Relaxed structures from a DFT study of cyclo[C(CH2CH3)(SiH3)CHCHCHCH] adsorbed on Si-terminated CoSi2(111)

They can include metastable forms and reference structures, such as a clean host or a free molecule. Learned potentials proposed many of the starting structures, and made any amorphous part.

A slab (C7Co36H12Si73), relaxed in rev-vdW-DF2 with the first 54 atoms held:
128
Lattice="11.3475 0 0 -5.6737 9.8272 0 0 0 30" pbc="T T F"
Si 0 2.184 6
Si 3.783 2.184 6
Si 7.565 2.184 6
Si -1.891 5.46 6
Si 1.891 5.46 6
Si 5.674 5.46 6
Si -3.782 8.735 6
Si 0 8.735 6
Si 3.783 8.735 6
Co 1.891 1.092 6.772
Co 5.674 1.092 6.772
Co 9.456 1.092 6.772
Co 0 4.368 6.772
Co 3.783 4.368 6.772
Co 7.565 4.368 6.772
Co -1.891 7.643 6.772
Co 1.891 7.643 6.772
Co 5.674 7.643 6.772
Si 0 0 7.544
Si 3.783 0 7.544
Si 7.565 0 7.544
Si -1.891 3.276 7.544
Si 1.891 3.276 7.544
Si 5.674 3.276 7.544
Si -3.783 6.552 7.544
Si 0 6.552 7.544
Si 3.783 6.552 7.544
Si 1.891 1.092 9.088
Si 5.674 1.092 9.088
Si 9.456 1.092 9.088
Si 0 4.368 9.088
Si 3.783 4.368 9.088
Si 7.565 4.368 9.088
Si -1.891 7.643 9.088
Si 1.891 7.643 9.088
Si 5.674 7.643 9.088
Co 0 0 9.861
Co 3.783 0 9.861
Co 7.565 0 9.861
Co -1.891 3.276 9.861
Co 1.891 3.276 9.861
Co 5.674 3.276 9.861
Co -3.783 6.552 9.861
Co 0 6.552 9.861
Co 3.783 6.552 9.861
Si 0 2.184 10.633
Si 3.783 2.184 10.633
Si 7.565 2.184 10.633
Si -1.891 5.46 10.633
Si 1.891 5.46 10.633
Si 5.674 5.46 10.633
Si -3.782 8.735 10.633
Si 0 8.735 10.633
Si 3.783 8.735 10.633
Si -1.87 3.272 12.191
Si 1.922 3.252 12.186
Si 5.702 3.26 12.189
Si -3.748 6.545 12.194
Si 0.024 6.542 12.191
Si 3.814 6.535 12.184
Si -5.625 9.799 12.195
Si -1.861 9.809 12.175
Si 1.906 9.802 12.196
Co 0.018 2.168 12.919
Co 3.814 2.169 12.938
Co 7.586 2.167 12.933
Co 1.919 5.441 12.921
Co 5.703 5.45 12.932
Co 3.816 8.718 12.932
Co -1.867 5.461 12.95
Co -3.732 8.713 12.982
Co 0.007 8.715 12.977
Si 1.912 1.085 13.683
Si 5.69 1.079 13.717
Si 9.472 1.078 13.696
Si 0.021 4.356 13.696
Si 3.809 4.355 13.692
Si 7.585 4.355 13.705
Si 1.915 7.629 13.688
Si 5.702 7.633 13.711
Si -1.865 7.628 13.794
Si -0.003 2.174 15.223
Si 3.796 2.187 15.248
Si 7.567 2.167 15.244
Si 1.934 5.431 15.216
Si 5.688 5.447 15.238
Si 3.813 8.722 15.244
Si -1.875 5.455 15.262
Si -3.702 8.719 15.314
Si 0 8.724 15.305
Co 1.884 1.103 15.959
Co 5.67 1.072 16.024
Co 9.457 1.086 16.002
Co 0.011 4.344 16
Co 7.591 4.348 16.01
Co 3.807 4.363 16
Co 1.923 7.626 15.978
Co 5.709 7.644 16.016
Co -1.823 7.602 16.227
Si 1.902 3.279 16.647
Si 0.097 6.481 16.604
Si 11.338 0.012 16.652
Si -1.877 3.253 16.689
Si 5.691 3.279 16.666
Si 3.804 6.544 16.685
Si 7.528 6.499 16.653
Si 1.909 9.814 16.658
Si 3.746 0.075 16.784
C -1.499 7.988 18.429
C -2.26 9.274 18.641
H 4.443 2.04 18.735
H -1.993 7.049 18.714
H -3.353 9.158 18.7
H 0.654 7.555 19.031
C -0.196 8.237 19.068
H 1.938 1.95 19.399
C 4.088 1.741 19.74
C 4.113 0.208 19.778
H 2.776 3.468 19.779
C -0.205 9.399 19.765
C 2.735 2.395 20.017
H 4.84 2.128 20.45
H 0.633 9.785 20.35
H 2.435 2.3 21.072
H -2.237 7.877 21.403
Si -2.357 9.362 21.411
H -3.8 9.732 21.5
H 4.047 0.099 22.586

A slab (C7Co36H12Si73), relaxed in rev-vdW-DF2 with the first 54 atoms held:
128
Lattice="11.3475 0 0 -5.6737 9.8272 0 0 0 30" pbc="T T F"
Si 0 2.184 6
Si 3.783 2.184 6
Si 7.565 2.184 6
Si -1.891 5.46 6
Si 1.891 5.46 6
Si 5.674 5.46 6
Si -3.782 8.735 6
Si 0 8.735 6
Si 3.783 8.735 6
Co 1.891 1.092 6.772
Co 5.674 1.092 6.772
Co 9.456 1.092 6.772
Co 0 4.368 6.772
Co 3.783 4.368 6.772
Co 7.565 4.368 6.772
Co -1.891 7.643 6.772
Co 1.891 7.643 6.772
Co 5.674 7.643 6.772
Si 0 0 7.544
Si 3.783 0 7.544
Si 7.565 0 7.544
Si -1.891 3.276 7.544
Si 1.891 3.276 7.544
Si 5.674 3.276 7.544
Si -3.783 6.552 7.544
Si 0 6.552 7.544
Si 3.783 6.552 7.544
Si 1.891 1.092 9.088
Si 5.674 1.092 9.088
Si 9.456 1.092 9.088
Si 0 4.368 9.088
Si 3.783 4.368 9.088
Si 7.565 4.368 9.088
Si -1.891 7.643 9.088
Si 1.891 7.643 9.088
Si 5.674 7.643 9.088
Co 0 0 9.861
Co 3.783 0 9.861
Co 7.565 0 9.861
Co -1.891 3.276 9.861
Co 1.891 3.276 9.861
Co 5.674 3.276 9.861
Co -3.783 6.552 9.861
Co 0 6.552 9.861
Co 3.783 6.552 9.861
Si 0 2.184 10.633
Si 3.783 2.184 10.633
Si 7.565 2.184 10.633
Si -1.891 5.46 10.633
Si 1.891 5.46 10.633
Si 5.674 5.46 10.633
Si -3.782 8.735 10.633
Si 0 8.735 10.633
Si 3.783 8.735 10.633
Si -1.856 3.253 12.193
Si 1.927 3.256 12.194
Si 5.706 3.256 12.192
Si -3.749 6.527 12.193
Si 0.036 6.53 12.194
Si 3.818 6.529 12.194
Si -5.637 9.805 12.192
Si -1.855 9.806 12.194
Si 1.929 9.806 12.193
Co 0.034 2.164 12.939
Co 3.814 2.165 12.938
Co 7.593 2.166 12.933
Co -1.859 5.437 12.936
Co 1.924 5.441 12.94
Co 5.703 5.44 12.94
Co -3.749 8.713 12.936
Co 0.036 8.716 12.938
Co 3.817 8.713 12.939
Si 1.917 1.073 13.712
Si 5.699 1.076 13.712
Si 9.482 1.075 13.698
Si 0.028 4.35 13.714
Si 3.808 4.351 13.72
Si 7.59 4.352 13.712
Si -1.863 7.626 13.707
Si 1.919 7.626 13.716
Si 5.701 7.627 13.717
Si 7.586 2.168 15.249
Si 0.027 2.16 15.262
Si 3.806 2.166 15.255
Si -1.862 5.44 15.252
Si 1.92 5.441 15.259
Si 5.696 5.445 15.258
Si -3.757 8.713 15.254
Si 0.031 8.716 15.255
Si 3.811 8.716 15.261
Co 1.912 1.067 16.014
Co 5.699 1.077 16.016
Co 9.474 1.074 15.99
Co 0.029 4.348 16.018
Co 3.806 4.349 16.028
Co 7.586 4.351 16.014
Co -1.862 7.624 16.004
Co 1.917 7.624 16.022
Co 5.698 7.631 16.024
Si -1.873 3.264 16.672
Si 1.911 3.252 16.698
Si 5.693 3.261 16.7
Si -3.761 6.535 16.684
Si 0.017 6.535 16.698
Si 3.803 6.538 16.704
Si -5.658 9.822 16.729
Si -1.867 9.816 16.675
Si 1.912 9.815 16.691
H -3.563 8.697 18.624
H 9.919 1.849 19.349
C -0.448 1.449 19.602
C 11.204 0.112 19.747
C -3.563 8.642 19.726
H 4.838 9.1 19.664
H 0.772 3.317 19.839
H -1.592 7.753 19.765
C 0.726 2.229 19.868
H -1.573 9.517 19.928
H -4.074 7.695 19.975
C 1.759 1.384 20.193
C -2.12 8.605 20.219
C -4.416 9.816 20.234
H 2.778 1.676 20.443
H -2.05 8.504 21.312
Si -4.751 9.608 22.139
H 6.011 8.249 22.354
H -0.009 0.843 22.598
H -3.472 9.68 22.905

A slab (C7Co36H12Si73), relaxed in rev-vdW-DF2 with the first 54 atoms held:
128
Lattice="11.3475 0 0 -5.6737 9.8272 0 0 0 30" pbc="T T F"
Si 0 2.184 6
Si 3.783 2.184 6
Si 7.565 2.184 6
Si -1.891 5.46 6
Si 1.891 5.46 6
Si 5.674 5.46 6
Si -3.782 8.735 6
Si 0 8.735 6
Si 3.783 8.735 6
Co 1.891 1.092 6.772
Co 5.674 1.092 6.772
Co 9.456 1.092 6.772
Co 0 4.368 6.772
Co 3.783 4.368 6.772
Co 7.565 4.368 6.772
Co -1.891 7.643 6.772
Co 1.891 7.643 6.772
Co 5.674 7.643 6.772
Si 0 0 7.544
Si 3.783 0 7.544
Si 7.565 0 7.544
Si -1.891 3.276 7.544
Si 1.891 3.276 7.544
Si 5.674 3.276 7.544
Si -3.783 6.552 7.544
Si 0 6.552 7.544
Si 3.783 6.552 7.544
Si 1.891 1.092 9.088
Si 5.674 1.092 9.088
Si 9.456 1.092 9.088
Si 0 4.368 9.088
Si 3.783 4.368 9.088
Si 7.565 4.368 9.088
Si -1.891 7.643 9.088
Si 1.891 7.643 9.088
Si 5.674 7.643 9.088
Co 0 0 9.861
Co 3.783 0 9.861
Co 7.565 0 9.861
Co -1.891 3.276 9.861
Co 1.891 3.276 9.861
Co 5.674 3.276 9.861
Co -3.783 6.552 9.861
Co 0 6.552 9.861
Co 3.783 6.552 9.861
Si 0 2.184 10.633
Si 3.783 2.184 10.633
Si 7.565 2.184 10.633
Si -1.891 5.46 10.633
Si 1.891 5.46 10.633
Si 5.674 5.46 10.633
Si -3.782 8.735 10.633
Si 0 8.735 10.633
Si 3.783 8.735 10.633
Si -1.864 3.258 12.186
Si 1.916 3.257 12.192
Si 5.702 3.259 12.192
Si -3.757 6.539 12.191
Si 0.03 6.536 12.186
Si 3.819 6.539 12.193
Si -5.647 9.811 12.179
Si -1.866 9.811 12.189
Si 1.922 9.813 12.193
Co 3.807 2.171 12.94
Co 7.59 2.172 12.943
Co -1.867 5.445 12.938
Co 1.925 5.448 12.934
Co 5.704 5.44 12.936
Co -3.759 8.725 12.949
Co 0.025 8.721 12.939
Co 0.022 2.165 12.953
Co 3.811 8.722 12.95
Si 1.91 1.081 13.703
Si 5.694 1.081 13.704
Si 9.47 1.077 13.711
Si 0.024 4.357 13.684
Si 3.808 4.359 13.716
Si 7.591 4.356 13.721
Si -1.872 7.632 13.704
Si 1.915 7.633 13.707
Si 5.698 7.631 13.709
Si 1.921 5.449 15.247
Si -1.873 5.475 15.246
Si 0.014 8.719 15.244
Si 0.009 2.165 15.264
Si 3.796 2.181 15.251
Si 7.572 2.195 15.251
Si 5.714 5.445 15.251
Si -3.752 8.718 15.267
Si 3.819 8.73 15.264
Co 1.897 1.086 16.002
Co 5.683 1.104 16.01
Co 9.427 1.085 15.998
Co 0.012 4.368 15.969
Co 3.812 4.362 16.025
Co 7.613 4.354 16.039
Co -1.867 7.641 16.017
Co 1.923 7.624 16.015
Co 5.703 7.633 16.008
Si 1.834 9.787 16.614
Si 3.804 0.004 16.664
Si -1.847 3.254 16.697
Si 1.902 3.287 16.652
Si 5.695 3.288 16.698
Si -3.77 6.541 16.697
Si 0.023 6.541 16.679
Si 3.813 6.539 16.683
Si 5.679 9.808 16.719
C 9.761 1.931 18.335
C 10.415 0.508 18.4
H 3.965 9.55 18.465
H -3.89 9.776 18.629
H 8.718 1.92 18.701
C -0.684 2.752 19.203
H -0.775 3.835 19.296
H -4.725 8.43 19.415
C -4.418 9.481 19.559
C 0 0.53 19.659
C 0.199 1.995 19.881
H -2.569 8.926 20.536
H 0.906 2.393 20.611
C -3.433 9.58 20.722
H 2.624 0.777 20.841
H 8.913 0.599 21
H 4.383 8.267 20.992
Si 4.563 9.747 21.112
H -3.881 9.274 21.679
H 10.837 0.242 22.44

A slab (C7Co36H12Si73), relaxed in rev-vdW-DF2 with the first 54 atoms held:
128
Lattice="11.3475 0 0 -5.6737 9.8272 0 0 0 30" pbc="T T F"
Si 0 2.184 6
Si 3.783 2.184 6
Si 7.565 2.184 6
Si -1.891 5.46 6
Si 1.891 5.46 6
Si 5.674 5.46 6
Si -3.782 8.735 6
Si 0 8.735 6
Si 3.783 8.735 6
Co 1.891 1.092 6.772
Co 5.674 1.092 6.772
Co 9.456 1.092 6.772
Co 0 4.368 6.772
Co 3.783 4.368 6.772
Co 7.565 4.368 6.772
Co -1.891 7.643 6.772
Co 1.891 7.643 6.772
Co 5.674 7.643 6.772
Si 0 0 7.544
Si 3.783 0 7.544
Si 7.565 0 7.544
Si -1.891 3.276 7.544
Si 1.891 3.276 7.544
Si 5.674 3.276 7.544
Si -3.783 6.552 7.544
Si 0 6.552 7.544
Si 3.783 6.552 7.544
Si 1.891 1.092 9.088
Si 5.674 1.092 9.088
Si 9.456 1.092 9.088
Si 0 4.368 9.088
Si 3.783 4.368 9.088
Si 7.565 4.368 9.088
Si -1.891 7.643 9.088
Si 1.891 7.643 9.088
Si 5.674 7.643 9.088
Co 0 0 9.861
Co 3.783 0 9.861
Co 7.565 0 9.861
Co -1.891 3.276 9.861
Co 1.891 3.276 9.861
Co 5.674 3.276 9.861
Co -3.783 6.552 9.861
Co 0 6.552 9.861
Co 3.783 6.552 9.861
Si 0 2.184 10.633
Si 3.783 2.184 10.633
Si 7.565 2.184 10.633
Si -1.891 5.46 10.633
Si 1.891 5.46 10.633
Si 5.674 5.46 10.633
Si -3.782 8.735 10.633
Si 0 8.735 10.633
Si 3.783 8.735 10.633
Si -1.855 3.255 12.194
Si 1.927 3.254 12.194
Si 5.708 3.252 12.193
Si -3.746 6.531 12.194
Si 0.038 6.531 12.193
Si 3.819 6.529 12.193
Si -5.637 9.808 12.194
Si -1.858 9.809 12.192
Si 1.927 9.806 12.193
Co 0.033 2.166 12.94
Co 3.812 2.166 12.941
Co 7.598 2.163 12.936
Co -1.855 5.441 12.938
Co 1.926 5.439 12.939
Co 5.707 5.437 12.935
Co -3.75 8.718 12.937
Co 0.029 8.718 12.934
Co 3.816 8.717 12.938
Si 1.917 1.076 13.72
Si 5.699 1.077 13.713
Si 9.485 1.075 13.714
Si 0.028 4.351 13.717
Si 3.81 4.353 13.719
Si 7.593 4.351 13.707
Si -1.865 7.628 13.712
Si 1.918 7.627 13.701
Si 5.701 7.626 13.707
Si 0.023 8.72 15.25
Si 0.029 2.167 15.258
Si 3.806 2.172 15.259
Si 7.595 2.166 15.253
Si -1.859 5.442 15.256
Si 1.92 5.442 15.261
Si 5.7 5.438 15.254
Si -3.756 8.72 15.254
Si 3.809 8.713 15.261
Co 1.916 1.075 16.028
Co 5.696 1.077 16.015
Co 9.486 1.072 16.017
Co 0.027 4.35 16.023
Co 7.594 4.349 16.005
Co 3.807 4.358 16.027
Co -1.864 7.63 16.017
Co 1.91 7.626 15.994
Co 5.698 7.62 16.004
Si -1.873 3.26 16.698
Si 1.912 3.264 16.706
Si 5.696 3.261 16.687
Si -3.758 6.543 16.674
Si 0.021 6.54 16.694
Si 3.802 6.553 16.728
Si -5.653 9.803 16.694
Si -1.872 9.813 16.701
Si 1.91 9.815 16.674
H 5.881 5.439 18.628
H 2.58 8.678 19.378
C 3.533 8.209 19.619
H 7.797 4.366 19.748
C 5.896 5.398 19.73
H 2.991 6.069 19.722
H 10.56 0.162 19.815
C 3.743 6.857 19.778
H -3.399 6.124 19.89
C 4.765 8.907 19.85
H 5.32 4.495 20.002
C 7.341 5.259 20.201
C 5.142 6.639 20.236
C 5.742 7.993 20.166
H -4.563 8.214 20.391
H 7.421 5.165 21.293
Si 4.837 6.486 22.152
H 4.155 5.178 22.401
H 3.999 7.622 22.612
H 6.134 6.471 22.891

A slab (C7Co36H12Si73), relaxed in rev-vdW-DF2 with the first 54 atoms held:
128
Lattice="11.3475 0 0 -5.6737 9.8272 0 0 0 30" pbc="T T F"
Si 0 2.184 6
Si 3.783 2.184 6
Si 7.565 2.184 6
Si -1.891 5.46 6
Si 1.891 5.46 6
Si 5.674 5.46 6
Si -3.782 8.735 6
Si 0 8.735 6
Si 3.783 8.735 6
Co 1.891 1.092 6.772
Co 5.674 1.092 6.772
Co 9.456 1.092 6.772
Co 0 4.368 6.772
Co 3.783 4.368 6.772
Co 7.565 4.368 6.772
Co -1.891 7.643 6.772
Co 1.891 7.643 6.772
Co 5.674 7.643 6.772
Si 0 0 7.544
Si 3.783 0 7.544
Si 7.565 0 7.544
Si -1.891 3.276 7.544
Si 1.891 3.276 7.544
Si 5.674 3.276 7.544
Si -3.783 6.552 7.544
Si 0 6.552 7.544
Si 3.783 6.552 7.544
Si 1.891 1.092 9.088
Si 5.674 1.092 9.088
Si 9.456 1.092 9.088
Si 0 4.368 9.088
Si 3.783 4.368 9.088
Si 7.565 4.368 9.088
Si -1.891 7.643 9.088
Si 1.891 7.643 9.088
Si 5.674 7.643 9.088
Co 0 0 9.861
Co 3.783 0 9.861
Co 7.565 0 9.861
Co -1.891 3.276 9.861
Co 1.891 3.276 9.861
Co 5.674 3.276 9.861
Co -3.783 6.552 9.861
Co 0 6.552 9.861
Co 3.783 6.552 9.861
Si 0 2.184 10.633
Si 3.783 2.184 10.633
Si 7.565 2.184 10.633
Si -1.891 5.46 10.633
Si 1.891 5.46 10.633
Si 5.674 5.46 10.633
Si -3.782 8.735 10.633
Si 0 8.735 10.633
Si 3.783 8.735 10.633
Si -1.856 3.256 12.194
Si 1.925 3.254 12.193
Si 5.71 3.256 12.192
Si -3.744 6.531 12.193
Si 0.033 6.527 12.193
Si 3.818 6.531 12.194
Si -5.638 9.807 12.194
Si -1.856 9.806 12.193
Si 1.925 9.808 12.193
Co 0.03 2.164 12.939
Co 3.814 2.164 12.937
Co 7.598 2.168 12.939
Co -1.859 5.438 12.942
Co 1.921 5.44 12.936
Co 5.709 5.443 12.936
Co -3.749 8.717 12.937
Co 0.032 8.713 12.935
Co 3.813 8.719 12.938
Si 1.918 1.077 13.713
Si 5.701 1.075 13.703
Si 9.483 1.077 13.717
Si 0.027 4.35 13.719
Si 3.81 4.353 13.703
Si 7.591 4.351 13.721
Si -1.865 7.625 13.714
Si 1.918 7.626 13.712
Si 5.7 7.628 13.709
Si 0.027 2.167 15.257
Si 3.816 2.168 15.26
Si 7.594 2.168 15.26
Si -1.865 5.436 15.26
Si 1.918 5.441 15.252
Si 5.708 5.442 15.254
Si -3.754 8.72 15.254
Si 0.028 8.713 15.251
Si 3.81 8.722 15.256
Co 1.919 1.08 16.015
Co 5.705 1.07 15.998
Co 9.484 1.077 16.023
Co 0.029 4.35 16.027
Co 7.587 4.346 16.03
Co 3.815 4.354 15.998
Co -1.864 7.623 16.018
Co 1.915 7.626 16.016
Co 5.701 7.63 16.007
Si -1.87 3.263 16.707
Si 1.923 3.269 16.693
Si 5.681 3.254 16.725
Si -3.762 6.539 16.693
Si 0.023 6.537 16.702
Si 3.798 6.538 16.671
Si -5.648 9.814 16.698
Si -1.869 9.813 16.677
Si 1.911 9.813 16.695
H 5.543 5.574 18.665
H 4.23 1.136 19.428
C 4.177 2.201 19.649
H 1.958 2.539 19.75
H 6.307 2.755 19.834
C 2.965 2.952 19.814
C 5.253 3.035 19.846
C 5.513 5.623 19.767
H 3.886 7.079 19.825
H 5.507 7.787 19.754
C 3.284 4.254 20.12
H 6.565 5.554 20.096
C 4.92 6.965 20.189
C 4.756 4.377 20.256
H 2.581 5.066 20.302
H 4.909 7.097 21.28
Si 4.94 4.213 22.187
H 6.399 4.245 22.509
H 4.319 2.942 22.638
H 4.297 5.371 22.876
